Relaxed surfaces of Ca2Fe2O5 (Pbam)

Miller indices refer to the conventional cell with roughly a = 5.4 Å, b = 10.4 Å, c = 3.8 Å. A slab's termination, or an adsorbate's site, needn't be the most stable one. Unless it was free, the lattice is the bulk crystal's, which may come from another functional.

A (111) slab (32 Ca, 32 Fe and 80 O atoms), relaxed in r2SCAN+U with the first 52 atoms held:
144
Lattice="11.4118 0 0 -5.0454 12.3551 0 0 0 28.4484" pbc="T T F"
O 8.109 4.123 12.21
O 5.587 10.301 12.21
Fe 3.777 1.231 12.374
O 5.656 1.276 12.413
Ca 2.261 4.325 12.379
Fe 1.254 7.408 12.374
O 3.134 7.454 12.413
Ca -0.262 10.503 12.379
Fe 0.067 2.017 13.033
O 9.599 1.971 12.995
Ca -0.94 5.1 13.028
O 7.077 8.149 12.995
Fe -2.456 8.194 13.033
Ca -3.462 11.277 13.028
O 4.623 5.302 13.197
O 2.101 11.479 13.197
O 3.398 2.684 13.592
O 0.875 8.862 13.592
Ca 6.84 5.946 13.737
Ca 4.317 12.124 13.737
Fe 8.237 3.023 13.876
O 0.995 6.15 13.908
Fe 5.714 9.201 13.876
O -1.528 12.328 13.908
O 0.661 3.439 14.224
O 6.366 3.439 14.224
O -1.862 9.616 14.224
O 3.844 9.616 14.224
O 0.326 0.727 14.54
O -2.197 6.905 14.54
Fe 4.496 3.854 14.572
Fe 1.973 10.032 14.572
Ca 5.893 0.931 14.711
Ca 3.37 7.108 14.711
O 9.335 4.193 14.856
O 6.812 10.371 14.856
O 8.109 1.576 15.251
O 5.587 7.753 15.251
Ca 2.261 1.778 15.42
Fe 1.254 4.861 15.415
Ca -0.262 7.955 15.42
Fe -1.269 11.038 15.415
O 3.134 4.906 15.453
O 0.611 11.084 15.453
O 7.077 5.601 16.036
O 4.554 11.779 16.036
Ca -0.94 2.552 16.069
Fe 8.956 5.647 16.074
Ca -3.462 8.73 16.069
Fe 6.433 11.824 16.074
O 4.623 2.754 16.238
O 2.101 8.932 16.238
O 3.963 6.954 7.956
O 6.238 8.853 7.978
Fe -3.441 8.459 8.083
O 0.656 8.289 8.502
Fe 4.516 8.57 8.622
O 2.833 0.405 8.667
O -2.168 9.568 8.697
Ca 5.664 5.767 8.79
O 5.019 3.545 8.931
Ca 2.017 6.56 8.894
O 1.485 4.068 8.977
O 3.256 9.94 9.002
Ca 3.373 12.28 9.021
O 8.043 7 9.224
Fe 1.377 9.72 9.357
O 10.399 0.915 9.491
Ca 4.79 1.095 9.469
Fe 3.316 3.801 9.519
Ca 1.201 1.571 9.699
Fe -2.428 11.215 9.665
O -1.784 4.612 9.806
O -4.247 11.016 10.046
O 1.153 11.564 9.952
Fe 0.046 4.598 10.095
Ca -1.056 7.961 10.054
O 7.227 1.699 10.248
O 4.867 8.011 10.424
O 3.454 5.393 10.481
Fe 8.278 5.615 10.733
Ca 9.275 2.511 10.774
Ca 6.936 8.879 10.822
O 3.263 2.516 10.895
Fe 5.746 11.918 10.861
O 6.332 5.694 10.984
O 0.616 6.172 10.968
O 1.079 8.963 11.076
O 3.796 11.976 11.225
O -1.53 12.086 11.185
Fe 6.997 0.201 11.481
O 0.184 3.395 11.525
Ca 6.008 3.431 11.537
Fe 4.546 6.455 11.561
O -2.185 9.397 11.552
Ca 3.442 9.636 11.669
O 0.6 0.668 11.834
O -2.088 6.704 11.825
O 3.243 0.032 16.614
O 0.887 6.351 16.623
Ca 6.768 3.419 16.779
O 0.983 3.658 16.896
Fe 5.665 6.6 16.887
Ca 4.202 9.624 16.912
O -1.386 9.66 16.923
Fe 8.258 0.499 16.967
O 6.414 1.079 17.223
O 0.328 0.969 17.263
O 9.131 4.092 17.372
O -1.818 6.883 17.481
O 3.878 7.361 17.465
Fe 4.464 1.137 17.587
Ca 3.274 4.176 17.626
O 6.947 10.539 17.553
Fe 1.932 7.44 17.715
Ca 0.936 10.544 17.674
O 5.343 5.044 18.024
O 6.757 7.662 17.967
O 2.983 11.356 18.2
O 3.046 2.039 18.403
Ca -0.146 5.093 18.394
Fe -1.248 8.457 18.353
O 9.058 1.491 18.497
O 0.582 8.443 18.642
Ca -2.403 11.484 18.749
Fe 1.226 1.84 18.784
Fe 6.894 9.254 18.93
Ca 5.42 11.96 18.98
O -0.189 12.14 18.958
Fe 8.833 3.335 19.092
O 2.167 6.055 19.224
Ca 6.837 0.775 19.427
O 6.954 3.115 19.447
O -2.687 8.987 19.472
O 5.192 9.51 19.517
Ca 8.194 6.495 19.555
Ca 4.546 7.288 19.659
O 1.011 0.295 19.781
O 0.966 3.487 19.751
Fe 5.694 4.485 19.826
O -1.858 4.766 19.947
Fe 2.239 4.596 20.365
O 3.972 4.202 20.47
O 6.247 6.101 20.492

A (001) slab (16 Ca, 16 Fe and 40 O atoms), relaxed in r2SCAN+U with the first 36 atoms held:
72
Lattice="5.3655 0 0 0 10.0718 0 0 0 28.9047" pbc="T T F"
O 0 0 11.477
Fe 1.358 1.396 11.477
O 3.21 1.953 11.477
O 0.527 3.083 11.477
Fe 4.041 3.64 11.477
O 2.683 5.036 11.477
Fe 1.325 6.432 11.477
O 4.839 6.989 11.477
O 2.156 8.119 11.477
Fe 4.007 8.676 11.477
O 1.498 1.177 13.461
Ca 4.167 1.175 13.461
Ca 1.485 3.861 13.461
O 4.181 3.859 13.461
O 1.185 6.213 13.461
Ca 3.881 6.211 13.461
Ca 1.198 8.897 13.461
O 3.867 8.895 13.461
O 0 0 15.444
Fe 1.358 1.396 15.444
O 3.21 1.953 15.444
O 0.527 3.083 15.444
Fe 4.041 3.64 15.444
O 2.683 5.036 15.444
Fe 1.325 6.432 15.444
O 4.839 6.989 15.444
O 2.156 8.119 15.444
Fe 4.007 8.676 15.444
O 1.498 1.177 17.428
Ca 4.167 1.175 17.428
Ca 1.485 3.861 17.428
O 4.181 3.859 17.428
O 1.185 6.213 17.428
Ca 3.881 6.211 17.428
Ca 1.198 8.897 17.428
O 3.867 8.895 17.428
O 2.972 1.972 7.436
O 0.29 3.069 7.442
O 5.076 7.008 7.436
O 2.393 8.105 7.442
O 5.364 0.004 7.498
O 2.684 5.039 7.498
Fe 1.187 1.452 7.561
Fe 3.87 3.588 7.559
Fe 1.495 6.488 7.561
Fe 4.178 8.624 7.559
Ca 4.084 1.174 9.429
Ca 1.41 3.864 9.431
Ca 3.964 6.21 9.429
Ca 1.273 8.9 9.431
O 1.442 1.218 9.497
O 4.113 3.815 9.497
O 1.241 6.254 9.497
O 3.935 8.851 9.497
Fe 1.359 1.393 19.436
O 3.218 1.951 19.385
O 0.535 3.084 19.384
Fe 4.042 3.642 19.436
Fe 1.323 6.429 19.436
O 4.83 6.987 19.385
O 2.148 8.12 19.384
Fe 4.006 8.678 19.436
O 0 0 19.461
O 2.683 5.035 19.461
Ca 4.037 1.159 21.302
Ca 1.354 3.875 21.302
Ca 4.011 6.195 21.302
Ca 1.329 8.911 21.302
O 1.546 1.197 21.414
O 4.229 3.837 21.413
O 1.137 6.233 21.414
O 3.819 8.873 21.413
